Relaxed structures: P-3m1 Ni2In3(01-11) on Pm-3m Sr3SnO(110)

4 cells of Ni2In3(01-11) on 3 of Sr3SnO(110), with [2-1-10] along [1-11]; the film is strained by +1.5% and −3.1% in the plane and +1.0% along its normal. The learned potential PET-MAD placed the film on the substrate, for up to three pairs of terminations. DFT then relaxed up to 6 Å on each side of the interface, with the rest of the substrate held and the rest of the film rigid, and the same atoms of each slab alone.

The interface (48 In, 32 Ni, 12 O, 12 Sn and 36 Sr atoms), relaxed in r2SCAN+rVV10:
140
Lattice="5.1311 7.2564 0 -10.2621 7.2564 0 0 0 40.32" pbc="T T F"
Sr -2.568 2.227 6.921
Sr -7.699 9.483 6.921
Sr -2.568 9.483 6.921
Sr -5.133 7.122 8.261
Sr -0.002 7.122 8.261
O -7.7 7.488 8.338
O -2.569 7.488 8.338
O 2.562 7.488 8.338
Sr -5.133 14.379 8.261
Sn -0.001 3.518 8.457
Sn -5.132 10.774 8.457
Sn -0.001 10.774 8.457
Sr -2.565 5.327 9.938
Sr 2.566 5.327 9.938
Sr -2.565 12.583 9.938
Sr -7.697 8.934 10.334
Sr -2.566 8.934 10.334
Sr 2.565 8.934 10.334
O -2.568 3.62 11.988
Sr -5.132 3.669 11.992
Sr -0.001 3.669 11.992
Sn -5.132 7.2 11.973
Sn -0.001 7.2 11.973
O -7.699 10.877 11.988
Sr -5.132 10.926 11.992
O -2.568 10.877 11.988
Sn -5.132 14.456 11.973
Sr -2.566 1.814 13.788
Sr -7.697 5.442 13.788
Sr -2.566 5.442 13.788
Sr 2.566 5.442 13.788
Sr -7.697 9.07 13.788
Sr -2.566 9.07 13.788
O -2.552 7.254 15.541
Sn -0.003 3.56 15.578
O -7.721 7.228 15.567
O 2.555 7.233 15.616
Sr -5.154 7.296 15.603
Sr 0.008 7.296 15.586
Sn -5.151 10.833 15.562
Sn 0.005 10.822 15.561
Sr -5.133 14.505 15.62
Sr -2.538 5.272 17.222
Sr -2.601 12.528 17.248
Sr 2.546 5.225 17.359
Sr -2.574 9.021 17.533
Sr 2.613 8.963 17.612
Sr -7.737 9.014 17.726
O -2.578 3.727 19.046
Sn -5.065 7.192 18.964
Sn -0.092 7.185 19.148
O -2.472 10.99 19.097
O 2.3 3.716 19.195
Sn -5.166 14.247 19.199
Sr 0.045 10.63 19.336
Sr -4.91 10.575 19.75
Sr -0.124 3.293 19.753
Sr -7.413 5.77 20.534
Sr -2.692 5.706 20.554
Sr 2.387 5.579 20.795
In -1.146 8.232 21.851
In -5.211 7.819 22.323
In -5.085 13.354 22.25
In -7.662 9.438 22.422
Ni -5.222 10.514 22.739
In -3.959 3.863 22.783
In -1.507 2.155 22.947
Ni -1.401 4.662 22.935
Ni 1.193 8.557 22.897
Ni -7.651 6.879 23.056
In 0.621 6.125 23.432
In -2.914 11.526 23.352
Ni -3.179 8.94 23.568
Ni 0.686 3.46 23.735
Ni -5.684 5.527 23.734
Ni 3.175 7.06 23.808
In -3.038 6.363 24.057
In -7.028 11.731 24.138
In -9.537 8.032 24.3
In -0.706 9.677 24.321
In -4.894 10.004 25.282
In -1.025 4.569 25.471
In -7.338 6.43 25.544
In 1.627 8.297 25.465
Ni -4.824 7.33 25.716
Ni -0.995 1.93 25.778
Ni 1.59 5.549 25.813
Ni -2.273 10.963 25.853
In -4.987 4.764 26.227
In 1.365 2.992 26.305
In 3.938 6.611 26.319
In -2.57 8.424 26.335
Ni -2.728 5.877 26.932
Ni -6.574 11.309 26.905
Ni -9.13 7.682 26.961
Ni -0.186 9.482 26.951
In -2.726 3.131 27.342
In -0.171 6.769 27.287
In -6.535 8.615 27.301
In -4.045 12.155 27.285
In -0.563 1.607 28.477
In 2.002 5.235 28.477
In -4.412 7.049 28.477
In -1.846 10.677 28.477
Ni -4.41 4.327 28.82
Ni -1.844 7.955 28.82
Ni -8.258 9.769 28.82
Ni -5.693 13.397 28.82
In -2.07 5.392 29.435
In -8.483 7.206 29.435
In 0.496 9.02 29.435
In -5.918 10.834 29.435
Ni -2.277 2.818 29.992
Ni 0.289 6.446 29.992
Ni -6.125 8.26 29.992
Ni -3.559 11.889 29.992
In 0.272 3.736 30.355
In -6.142 5.55 30.355
In 2.837 7.364 30.355
In -3.577 9.178 30.355
In -3.943 3.996 31.54
In -1.378 7.624 31.54
In -7.791 9.438 31.54
In -5.226 13.066 31.54
Ni -1.377 4.905 31.952
Ni -7.791 6.719 31.952
Ni 1.189 8.533 31.952
Ni -5.225 10.347 31.952
In -1.707 2.416 32.732
In 0.858 6.044 32.732
In -5.556 7.858 32.732
In -2.99 11.487 32.732
Ni 0.698 3.439 32.907
Ni -5.715 5.253 32.907
Ni 3.264 7.067 32.907
Ni -3.15 8.881 32.907
In -3.207 6.197 33.389
In -9.621 8.011 33.389
In -0.642 9.825 33.389
In -7.055 11.639 33.389

The strained slab of P-3m1 Ni2In3(01-11) alone (48 In and 32 Ni atoms), relaxed in r2SCAN+rVV10:
80
Lattice="5.1311 7.2564 0 -10.2621 7.2564 0 0 0 25.6" pbc="T T F"
In -3.926 3.976 7.318
In -1.361 7.604 7.318
In -7.775 9.418 7.318
In -5.209 13.046 7.318
Ni -1.396 4.909 7.779
Ni -7.81 6.723 7.779
Ni 1.17 8.537 7.779
Ni -5.244 10.351 7.779
In -1.582 2.319 7.967
In 0.984 5.947 7.967
In -5.43 7.761 7.967
In -2.864 11.389 7.967
Ni 0.656 3.458 8.73
Ni -5.758 5.272 8.73
Ni 3.221 7.086 8.73
Ni -3.193 8.9 8.73
In -3.198 6.182 9.126
In -9.611 7.996 9.126
In -0.632 9.81 9.126
In -7.046 11.624 9.126
In -0.998 4.626 10.322
In -7.411 6.44 10.322
In 1.568 8.254 10.322
In -4.846 10.068 10.322
Ni -1.002 1.908 10.693
Ni 1.563 5.537 10.693
Ni -4.851 7.351 10.693
Ni -2.285 10.979 10.693
In 1.347 2.968 11.233
In -5.067 4.782 11.233
In 3.913 6.597 11.233
In -2.501 8.411 11.233
Ni -2.735 5.854 11.867
Ni -9.148 7.668 11.867
Ni -0.169 9.483 11.867
Ni -6.583 11.297 11.867
In -2.725 3.126 12.216
In -0.16 6.755 12.216
In -6.574 8.569 12.216
In -4.008 12.197 12.216
In -0.56 1.597 13.396
In 2.006 5.225 13.396
In -4.408 7.039 13.396
In -1.843 10.667 13.396
Ni -4.407 4.317 13.739
Ni -1.841 7.945 13.739
Ni -8.255 9.759 13.739
Ni -5.689 13.387 13.739
In -2.066 5.382 14.354
In -8.48 7.196 14.354
In 0.499 9.01 14.354
In -5.915 10.824 14.354
Ni -2.273 2.808 14.91
Ni 0.292 6.436 14.91
Ni -6.122 8.25 14.91
Ni -3.556 11.878 14.91
In 0.275 3.725 15.273
In -6.139 5.54 15.273
In 2.841 7.354 15.273
In -3.573 9.168 15.273
In -3.94 3.986 16.459
In -1.374 7.614 16.459
In -7.788 9.428 16.459
In -5.223 13.056 16.459
Ni -1.373 4.895 16.87
Ni -7.787 6.709 16.87
Ni 1.192 8.523 16.87
Ni -5.222 10.337 16.87
In -1.704 2.406 17.651
In 0.862 6.034 17.651
In -5.552 7.848 17.651
In -2.987 11.477 17.651
Ni 0.702 3.429 17.825
Ni -5.712 5.243 17.825
Ni 3.267 7.057 17.825
Ni -3.147 8.871 17.825
In -3.204 6.187 18.308
In -9.618 8.001 18.308
In -0.638 9.815 18.308
In -7.052 11.629 18.308
